Relaxed surfaces of AgPd7O12 (P2/m)

Miller indices refer to the conventional cell with roughly a = 12.5 Å, b = 3.1 Å, c = 6.2 Å, beta = 110.4°. A slab's termination, or an adsorbate's site, needn't be the most stable one. Unless it was free, the lattice is the bulk crystal's, which may come from another functional.

A (100) slab (4 Ag, 48 O and 28 Pd atoms), relaxed in r2SCAN with the first 32 atoms held:
80
Lattice="8.7707 0 0 -0.0852 8.7703 0 0 0 24.6323" pbc="T T F"
O 3.097 1.276 10.716
O 5.268 3.469 10.716
O 7.44 5.661 10.716
O 0.84 7.854 10.716
Pd 6.623 2.127 11.106
Pd 0.023 4.32 11.106
Pd 2.195 6.512 11.106
Pd 4.366 8.705 11.106
Pd 1.163 1.02 11.159
Pd 3.334 3.212 11.159
Pd 5.506 5.405 11.159
Pd 7.677 7.598 11.159
O 7.984 0.779 11.563
O 1.385 2.971 11.563
O 3.556 5.164 11.563
O 5.728 7.356 11.563
O 4.327 0.058 13.09
O 1.402 0.783 13.105
O 6.498 2.251 13.09
O 3.574 2.975 13.105
O 8.669 4.443 13.09
O 5.745 5.168 13.105
O 2.07 6.636 13.09
O 7.916 7.36 13.105
Ag 6.369 0.207 14.074
Pd 3.069 1.303 14.074
Ag 8.54 2.399 14.074
Pd 5.241 3.496 14.074
Ag 1.941 4.592 14.074
Pd 7.412 5.688 14.074
Ag 4.112 6.785 14.074
Pd 0.813 7.881 14.074
O 6.463 0.114 7.198
O 8.634 2.307 7.198
O 2.035 4.499 7.198
O 4.206 6.692 7.198
O 2.919 1.453 7.492
O 5.092 3.643 7.496
O 7.261 5.838 7.492
O 0.664 8.029 7.496
Pd 8.09 0.674 8.209
Pd 4.794 1.766 8.235
Pd 1.491 2.866 8.21
Pd 6.966 3.959 8.235
Pd 3.662 5.059 8.209
Pd 0.366 6.151 8.235
Pd 5.834 7.251 8.21
Pd 2.538 8.344 8.235
O 6.72 2.03 9.04
O 0.122 4.222 9.041
O 2.293 6.415 9.04
O 4.465 8.607 9.041
O 0.952 1.228 9.214
O 3.124 3.421 9.214
O 5.295 5.613 9.214
O 7.467 7.806 9.214
O 1.791 2.569 15.046
O 6.134 6.954 15.046
O 8.392 0.375 15.051
O 4.717 1.844 15.102
O 6.888 4.035 15.102
O 3.965 4.76 15.051
O 0.289 6.229 15.102
O 2.46 8.42 15.102
Pd 8.282 0.484 17
Pd 1.682 2.677 16.994
Pd 3.854 4.869 17
Pd 6.025 7.062 16.994
Pd 4.938 1.626 17.182
Pd 7.108 3.817 17.182
Pd 0.51 6.011 17.182
Pd 2.68 8.202 17.182
O 6.923 1.83 17.278
O 0.324 4.022 17.27
O 2.495 6.215 17.278
O 4.666 8.408 17.269
O 2.984 1.388 17.557
O 5.156 3.58 17.557
O 7.326 5.773 17.557
O 0.728 7.965 17.557

A (100) slab (4 Ag, 48 O and 28 Pd atoms), relaxed in RPBE with the first 40 atoms held:
80
Lattice="8.9566 0 0 -0.0387 8.9565 0 0 0 24.8298" pbc="T T F"
O 2.957 1.514 5.808
O 5.187 3.753 5.808
O 7.416 5.993 5.808
O 0.689 8.232 5.808
O 6.989 1.959 6.046
O 0.262 4.198 6.046
O 2.491 6.438 6.046
O 4.721 8.677 6.046
Pd 4.957 1.753 6.184
Pd 7.187 3.992 6.184
Pd 0.459 6.231 6.184
Pd 2.689 8.47 6.184
Pd 8.362 0.592 6.368
Pd 1.635 2.831 6.368
Pd 3.864 5.07 6.368
Pd 6.094 7.31 6.368
O 4.728 1.981 8.31
O 6.958 4.22 8.31
O 0.23 6.459 8.31
O 2.46 8.698 8.31
O 8.471 0.483 8.353
O 1.744 2.722 8.353
O 3.973 4.962 8.353
O 6.203 7.201 8.353
Ag 6.413 0.303 9.361
Pd 3.049 1.423 9.361
Ag 8.642 2.543 9.361
Pd 5.279 3.662 9.361
Ag 1.915 4.782 9.361
Pd 7.508 5.901 9.361
Ag 4.144 7.021 9.361
Pd 0.781 8.14 9.361
O 1.338 0.897 10.346
O 3.567 3.136 10.346
O 5.797 5.375 10.346
O 8.026 7.615 10.346
O 4.337 0.141 10.372
O 6.566 2.38 10.372
O 8.795 4.619 10.372
O 2.068 6.859 10.372
O 8.078 0.875 11.962
O 1.351 3.114 11.962
O 3.58 5.353 11.962
O 5.81 7.592 11.962
Pd 1.118 1.117 12.348
Pd 3.347 3.356 12.348
Pd 5.577 5.595 12.348
Pd 7.806 7.834 12.348
Pd 4.465 0.013 12.389
Pd 6.695 2.252 12.389
Pd 8.924 4.491 12.389
Pd 2.197 6.73 12.389
O 3.096 1.376 12.754
O 5.326 3.615 12.754
O 7.555 5.855 12.754
O 0.828 8.094 12.754
O 0.939 1.295 14.341
O 3.168 3.534 14.341
O 5.398 5.773 14.341
O 7.627 8.012 14.341
O 6.796 2.152 14.501
O 0.069 4.391 14.501
O 2.298 6.63 14.501
O 4.527 8.869 14.501
Pd 4.851 1.859 15.328
Pd 7.08 4.098 15.328
Pd 0.353 6.337 15.328
Pd 2.582 8.576 15.328
Pd 8.223 0.73 15.354
Pd 1.496 2.969 15.354
Pd 3.726 5.208 15.354
Pd 5.955 7.447 15.354
O 2.963 1.509 16.083
O 5.192 3.748 16.083
O 7.422 5.987 16.083
O 0.695 8.226 16.083
O 6.574 0.143 16.36
O 8.804 2.382 16.36
O 2.077 4.621 16.36
O 4.306 6.86 16.36

A (100) slab with OH added as an adsorbate (4 Ag, 1 H, 49 O and 28 Pd atoms), relaxed in RPBE with the first 40 atoms held:
82
Lattice="8.9566 0 0 -0.0387 8.9565 0 0 0 24.8298" pbc="T T F"
O 6.572 0.145 5.968
O 8.801 2.384 5.968
O 2.074 4.623 5.968
O 4.304 6.862 5.968
O 2.962 1.51 6.246
O 5.191 3.749 6.246
O 7.421 5.988 6.246
O 0.694 8.227 6.246
Pd 8.222 0.731 6.974
Pd 4.85 1.859 7.001
Pd 1.495 2.971 6.974
Pd 7.08 4.098 7.001
Pd 3.724 5.21 6.974
Pd 0.353 6.337 7.001
Pd 5.954 7.449 6.974
Pd 2.582 8.576 7.001
O 6.796 2.151 7.828
O 0.069 4.39 7.828
O 2.299 6.629 7.828
O 4.528 8.868 7.828
O 0.936 1.297 7.987
O 3.166 3.537 7.987
O 5.395 5.776 7.987
O 7.625 8.015 7.987
O 3.097 1.375 9.557
O 5.326 3.615 9.557
O 7.556 5.854 9.557
O 0.829 8.093 9.557
Pd 4.465 0.013 9.942
Pd 6.695 2.252 9.942
Pd 8.924 4.491 9.942
Pd 2.197 6.73 9.942
Pd 1.118 1.116 9.982
Pd 3.348 3.355 9.982
Pd 5.577 5.594 9.982
Pd 7.807 7.833 9.982
O 8.08 0.873 10.371
O 1.352 3.112 10.371
O 3.582 5.352 10.371
O 5.811 7.591 10.371
O 4.333 0.148 11.967
O 1.347 0.883 11.977
O 6.559 2.384 11.967
O 3.555 3.149 12.005
O 8.797 4.61 11.965
O 5.811 5.367 11.977
O 2.078 6.857 11.965
O 8.039 7.603 11.977
Ag 6.415 0.301 12.893
Ag 8.639 2.53 12.917
Ag 4.158 7.024 12.918
Pd 3.045 1.414 12.984
Pd 5.288 3.666 12.984
Ag 1.933 4.764 12.961
Pd 7.525 5.886 12.961
Pd 0.796 8.124 12.961
O 8.479 0.474 13.943
O 6.212 7.192 13.943
O 4.737 1.972 14.017
O 1.682 2.64 14.009
O 6.981 4.202 14.005
O 4.056 5.023 14.01
O 0.253 6.437 14.01
O 2.478 8.674 14.005
Pd 8.4 0.575 15.923
Pd 6.111 7.271 15.923
Pd 1.781 2.916 16.003
Pd 3.78 4.924 16.004
Pd 5.01 1.7 16.097
Pd 7.217 3.963 16.069
Pd 0.472 6.218 16.084
Pd 2.717 8.439 16.068
O 7.035 1.939 16.218
O 0.279 4.215 16.187
O 2.474 6.42 16.188
O 4.741 8.63 16.218
O 3.032 1.472 16.495
O 5.229 3.679 16.495
O 7.431 5.96 16.468
O 0.722 8.217 16.468
O 2.653 4.046 17.649
H 3.27 3.428 18.084

A (100) slab with OH added as an adsorbate (4 Ag, 1 H, 49 O and 28 Pd atoms), relaxed in RPBE with the first 40 atoms held:
82
Lattice="8.9566 0 0 -0.0387 8.9565 0 0 0 24.8298" pbc="T T F"
O 6.572 0.145 5.968
O 8.801 2.384 5.968
O 2.074 4.623 5.968
O 4.304 6.862 5.968
O 2.962 1.51 6.246
O 5.191 3.749 6.246
O 7.421 5.988 6.246
O 0.694 8.227 6.246
Pd 8.222 0.731 6.974
Pd 4.85 1.859 7.001
Pd 1.495 2.971 6.974
Pd 7.08 4.098 7.001
Pd 3.724 5.21 6.974
Pd 0.353 6.337 7.001
Pd 5.954 7.449 6.974
Pd 2.582 8.576 7.001
O 6.796 2.151 7.828
O 0.069 4.39 7.828
O 2.299 6.629 7.828
O 4.528 8.868 7.828
O 0.936 1.297 7.987
O 3.166 3.537 7.987
O 5.395 5.776 7.987
O 7.625 8.015 7.987
O 3.097 1.375 9.557
O 5.326 3.615 9.557
O 7.556 5.854 9.557
O 0.829 8.093 9.557
Pd 4.465 0.013 9.942
Pd 6.695 2.252 9.942
Pd 8.924 4.491 9.942
Pd 2.197 6.73 9.942
Pd 1.118 1.116 9.982
Pd 3.348 3.355 9.982
Pd 5.577 5.594 9.982
Pd 7.807 7.833 9.982
O 8.08 0.873 10.371
O 1.352 3.112 10.371
O 3.582 5.352 10.371
O 5.811 7.591 10.371
O 4.342 0.143 11.965
O 1.339 0.884 11.985
O 6.57 2.376 11.968
O 3.569 3.128 11.978
O 8.794 4.614 11.965
O 5.805 5.374 11.978
O 2.064 6.862 11.966
O 8.04 7.614 11.985
Ag 1.912 4.773 12.903
Ag 4.153 7.024 12.903
Ag 6.434 0.304 12.962
Pd 3.053 1.409 12.968
Ag 8.641 2.521 12.962
Pd 5.287 3.654 12.964
Pd 7.522 5.897 12.968
Pd 0.793 8.128 12.987
O 3.975 4.96 13.945
O 8.514 0.441 14.006
O 4.726 1.959 13.99
O 1.745 2.704 13.967
O 6.979 4.222 13.99
O 0.248 6.438 14.025
O 6.222 7.2 13.967
O 2.481 8.681 14.025
O 6.965 1.983 15.642
Pd 3.882 5.052 15.931
Pd 8.359 0.595 16.016
Pd 1.663 2.811 15.962
Pd 6.114 7.281 15.962
Pd 4.975 1.729 16.065
Pd 7.21 3.974 16.065
Pd 0.478 6.213 16.126
Pd 2.707 8.451 16.126
O 0.276 4.177 16.229
O 4.742 8.662 16.229
O 2.51 6.419 16.259
O 2.997 1.497 16.517
O 5.215 3.726 16.454
O 7.434 5.953 16.517
O 0.726 8.195 16.537
O 8.043 0.91 17.944
H 8.651 0.304 18.408

A (100) slab with O2H added as an adsorbate (4 Ag, 1 H, 50 O and 28 Pd atoms), relaxed in RPBE with the first 40 atoms held:
83
Lattice="8.9566 0 0 -0.0387 8.9565 0 0 0 24.8298" pbc="T T F"
O 6.572 0.145 5.968
O 8.801 2.384 5.968
O 2.074 4.623 5.968
O 4.304 6.862 5.968
O 2.962 1.51 6.246
O 5.191 3.749 6.246
O 7.421 5.988 6.246
O 0.694 8.227 6.246
Pd 8.222 0.731 6.974
Pd 4.85 1.859 7.001
Pd 1.495 2.971 6.974
Pd 7.08 4.098 7.001
Pd 3.724 5.21 6.974
Pd 0.353 6.337 7.001
Pd 5.954 7.449 6.974
Pd 2.582 8.576 7.001
O 6.796 2.151 7.828
O 0.069 4.39 7.828
O 2.299 6.629 7.828
O 4.528 8.868 7.828
O 0.936 1.297 7.987
O 3.166 3.537 7.987
O 5.395 5.776 7.987
O 7.625 8.015 7.987
O 3.097 1.375 9.557
O 5.326 3.615 9.557
O 7.556 5.854 9.557
O 0.829 8.093 9.557
Pd 4.465 0.013 9.942
Pd 6.695 2.252 9.942
Pd 8.924 4.491 9.942
Pd 2.197 6.73 9.942
Pd 1.118 1.116 9.982
Pd 3.348 3.355 9.982
Pd 5.577 5.594 9.982
Pd 7.807 7.833 9.982
O 8.08 0.873 10.371
O 1.352 3.112 10.371
O 3.582 5.352 10.371
O 5.811 7.591 10.371
O 4.339 0.139 11.963
O 1.336 0.881 11.986
O 6.568 2.379 11.964
O 3.569 3.127 11.977
O 8.798 4.618 11.962
O 5.807 5.375 11.977
O 2.069 6.859 11.967
O 8.043 7.617 11.986
Ag 1.912 4.77 12.908
Ag 4.157 7.025 12.909
Ag 6.438 0.308 12.958
Pd 3.055 1.404 12.967
Ag 8.639 2.518 12.957
Pd 5.287 3.655 12.961
Pd 7.528 5.897 12.966
Pd 0.801 8.122 12.99
O 3.977 4.959 13.946
O 8.526 0.431 14.023
O 4.726 1.958 13.985
O 1.748 2.697 13.966
O 6.981 4.223 13.985
O 0.25 6.438 14.029
O 6.229 7.198 13.966
O 2.483 8.68 14.03
O 6.971 1.978 15.642
Pd 3.898 5.038 15.934
Pd 8.367 0.588 16.003
Pd 1.688 2.799 15.96
Pd 6.127 7.257 15.96
Pd 4.987 1.715 16.066
Pd 7.225 3.963 16.065
Pd 0.499 6.181 16.147
Pd 2.74 8.431 16.148
O 0.294 4.156 16.239
O 4.765 8.646 16.24
O 2.528 6.401 16.277
O 3.015 1.481 16.523
O 5.229 3.712 16.456
O 7.45 5.936 16.523
O 0.739 8.183 16.573
O 8.049 0.897 17.953
H 0.375 8.537 18.191
O 8.815 0.124 18.836

A (100) slab with O2H added as an adsorbate (4 Ag, 1 H, 50 O and 28 Pd atoms), relaxed in RPBE with the first 40 atoms held:
83
Lattice="8.9566 0 0 -0.0387 8.9565 0 0 0 24.8298" pbc="T T F"
O 6.572 0.145 5.968
O 8.801 2.384 5.968
O 2.074 4.623 5.968
O 4.304 6.862 5.968
O 2.962 1.51 6.246
O 5.191 3.749 6.246
O 7.421 5.988 6.246
O 0.694 8.227 6.246
Pd 8.222 0.731 6.974
Pd 4.85 1.859 7.001
Pd 1.495 2.971 6.974
Pd 7.08 4.098 7.001
Pd 3.724 5.21 6.974
Pd 0.353 6.337 7.001
Pd 5.954 7.449 6.974
Pd 2.582 8.576 7.001
O 6.796 2.151 7.828
O 0.069 4.39 7.828
O 2.299 6.629 7.828
O 4.528 8.868 7.828
O 0.936 1.297 7.987
O 3.166 3.537 7.987
O 5.395 5.776 7.987
O 7.625 8.015 7.987
O 3.097 1.375 9.557
O 5.326 3.615 9.557
O 7.556 5.854 9.557
O 0.829 8.093 9.557
Pd 4.465 0.013 9.942
Pd 6.695 2.252 9.942
Pd 8.924 4.491 9.942
Pd 2.197 6.73 9.942
Pd 1.118 1.116 9.982
Pd 3.348 3.355 9.982
Pd 5.577 5.594 9.982
Pd 7.807 7.833 9.982
O 8.08 0.873 10.371
O 1.352 3.112 10.371
O 3.582 5.352 10.371
O 5.811 7.591 10.371
O 4.336 0.136 11.965
O 1.338 0.904 11.999
O 6.568 2.377 11.965
O 3.572 3.121 11.979
O 8.792 4.62 11.96
O 5.797 5.368 11.975
O 2.063 6.856 11.967
O 8.031 7.616 11.979
Ag 6.417 0.308 12.92
Ag 1.907 4.76 12.946
Ag 4.138 7.012 12.901
Pd 3.065 1.411 12.986
Ag 8.672 2.541 12.991
Pd 5.282 3.648 12.961
Pd 7.512 5.896 12.958
Pd 0.785 8.135 12.981
O 6.202 7.202 13.942
O 8.443 0.438 14.017
O 4.751 1.96 14.017
O 1.841 2.71 14.01
O 6.959 4.199 13.982
O 3.973 4.948 13.958
O 0.25 6.448 13.982
O 2.474 8.68 14.024
O 0.234 4.197 15.631
Pd 3.894 5.026 15.95
Pd 6.129 7.282 15.93
Pd 8.464 0.623 16.013
Pd 1.568 2.748 16.019
Pd 7.202 3.963 16.039
Pd 0.493 6.193 16.049
Pd 4.975 1.719 16.102
Pd 2.739 8.419 16.12
O 7.006 1.965 16.185
O 2.515 6.385 16.222
O 4.759 8.65 16.247
O 7.457 5.955 16.447
O 2.988 1.444 16.544
O 5.225 3.72 16.498
O 0.753 8.162 16.517
O 0.817 2.694 17.913
O 0.152 1.398 18.089
H 0.912 0.802 18.263

A (100) slab with O2H added as an adsorbate (4 Ag, 1 H, 50 O and 28 Pd atoms), relaxed in RPBE with the first 40 atoms held:
83
Lattice="8.9566 0 0 -0.0387 8.9565 0 0 0 24.8298" pbc="T T F"
O 2.957 1.514 5.808
O 5.187 3.753 5.808
O 7.416 5.993 5.808
O 0.689 8.232 5.808
O 6.989 1.959 6.046
O 0.262 4.198 6.046
O 2.491 6.438 6.046
O 4.721 8.677 6.046
Pd 4.957 1.753 6.184
Pd 7.187 3.992 6.184
Pd 0.459 6.231 6.184
Pd 2.689 8.47 6.184
Pd 8.362 0.592 6.368
Pd 1.635 2.831 6.368
Pd 3.864 5.07 6.368
Pd 6.094 7.31 6.368
O 4.728 1.981 8.31
O 6.958 4.22 8.31
O 0.23 6.459 8.31
O 2.46 8.698 8.31
O 8.471 0.483 8.353
O 1.744 2.722 8.353
O 3.973 4.962 8.353
O 6.203 7.201 8.353
Ag 6.413 0.303 9.361
Pd 3.049 1.423 9.361
Ag 8.642 2.543 9.361
Pd 5.279 3.662 9.361
Ag 1.915 4.782 9.361
Pd 7.508 5.901 9.361
Ag 4.144 7.021 9.361
Pd 0.781 8.14 9.361
O 1.338 0.897 10.346
O 3.567 3.136 10.346
O 5.797 5.375 10.346
O 8.026 7.615 10.346
O 4.337 0.141 10.372
O 6.566 2.38 10.372
O 8.795 4.619 10.372
O 2.068 6.859 10.372
O 3.57 5.355 11.946
O 5.804 7.601 11.947
O 8.076 0.883 11.956
O 1.343 3.114 11.96
Pd 3.34 3.359 12.336
Pd 5.566 5.605 12.335
Pd 7.8 7.845 12.338
Pd 4.462 0.016 12.39
Pd 1.113 1.119 12.353
Pd 6.696 2.256 12.397
Pd 8.919 4.488 12.399
Pd 2.188 6.726 12.391
O 3.091 1.38 12.762
O 5.321 3.623 12.758
O 7.546 5.861 12.764
O 0.821 8.096 12.762
O 0.901 1.317 14.348
O 3.159 3.547 14.313
O 5.33 5.831 14.299
O 7.603 8.035 14.32
O 6.812 2.148 14.539
O 0.068 4.358 14.539
O 2.29 6.606 14.518
O 4.531 8.865 14.514
Pd 4.858 1.859 15.323
Pd 7.049 4.117 15.299
Pd 0.34 6.314 15.323
Pd 5.94 7.441 15.348
Pd 2.582 8.56 15.321
Pd 8.219 0.664 15.386
Pd 1.552 2.954 15.375
Pd 3.728 5.205 15.351
O 7.386 5.993 16.04
O 2.982 1.506 16.067
O 5.179 3.772 16.051
O 0.683 8.189 16.064
O 6.625 0.055 16.419
O 2.177 4.527 16.438
O 4.323 6.83 16.387
O 8.913 2.307 16.568
O 0.371 1.908 17.926
H 1.091 3.511 18.609
O 0.228 3.053 18.743

A (100) slab (4 Ag, 48 O and 28 Pd atoms), relaxed in RPBE with the first 40 atoms held:
80
Lattice="8.9566 0 0 -0.0387 8.9565 0 0 0 24.8298" pbc="T T F"
O 6.572 0.145 5.968
O 8.801 2.384 5.968
O 2.074 4.623 5.968
O 4.304 6.862 5.968
O 2.962 1.51 6.246
O 5.191 3.749 6.246
O 7.421 5.988 6.246
O 0.694 8.227 6.246
Pd 8.222 0.731 6.974
Pd 4.85 1.859 7.001
Pd 1.495 2.971 6.974
Pd 7.08 4.098 7.001
Pd 3.724 5.21 6.974
Pd 0.353 6.337 7.001
Pd 5.954 7.449 6.974
Pd 2.582 8.576 7.001
O 6.796 2.151 7.828
O 0.069 4.39 7.828
O 2.299 6.629 7.828
O 4.528 8.868 7.828
O 0.936 1.297 7.987
O 3.166 3.537 7.987
O 5.395 5.776 7.987
O 7.625 8.015 7.987
O 3.097 1.375 9.557
O 5.326 3.615 9.557
O 7.556 5.854 9.557
O 0.829 8.093 9.557
Pd 4.465 0.013 9.942
Pd 6.695 2.252 9.942
Pd 8.924 4.491 9.942
Pd 2.197 6.73 9.942
Pd 1.118 1.116 9.982
Pd 3.348 3.355 9.982
Pd 5.577 5.594 9.982
Pd 7.807 7.833 9.982
O 8.08 0.873 10.371
O 1.352 3.112 10.371
O 3.582 5.352 10.371
O 5.811 7.591 10.371
O 4.338 0.141 11.969
O 1.346 0.891 11.983
O 6.567 2.38 11.969
O 3.575 3.13 11.983
O 8.797 4.619 11.969
O 5.804 5.368 11.983
O 2.07 6.858 11.969
O 8.033 7.608 11.983
Ag 6.415 0.303 12.907
Ag 8.644 2.542 12.907
Ag 1.917 4.781 12.905
Ag 4.146 7.02 12.905
Pd 3.059 1.414 12.977
Pd 5.288 3.653 12.977
Pd 7.518 5.893 12.977
Pd 0.79 8.132 12.976
O 8.47 0.487 13.958
O 4.735 1.975 14.029
O 1.744 2.723 13.96
O 6.964 4.214 14.029
O 3.974 4.962 13.96
O 0.237 6.454 14.028
O 6.203 7.202 13.96
O 2.466 8.693 14.029
Pd 8.355 0.601 15.942
Pd 1.627 2.839 15.94
Pd 3.857 5.079 15.944
Pd 6.087 7.318 15.94
Pd 4.951 1.761 16.149
Pd 7.179 3.999 16.149
Pd 0.452 6.239 16.146
Pd 2.682 8.478 16.147
O 6.983 1.966 16.281
O 0.256 4.205 16.279
O 2.485 6.445 16.28
O 4.715 8.683 16.28
O 2.949 1.524 16.513
O 5.179 3.762 16.515
O 7.408 6.002 16.513
O 0.68 8.242 16.512
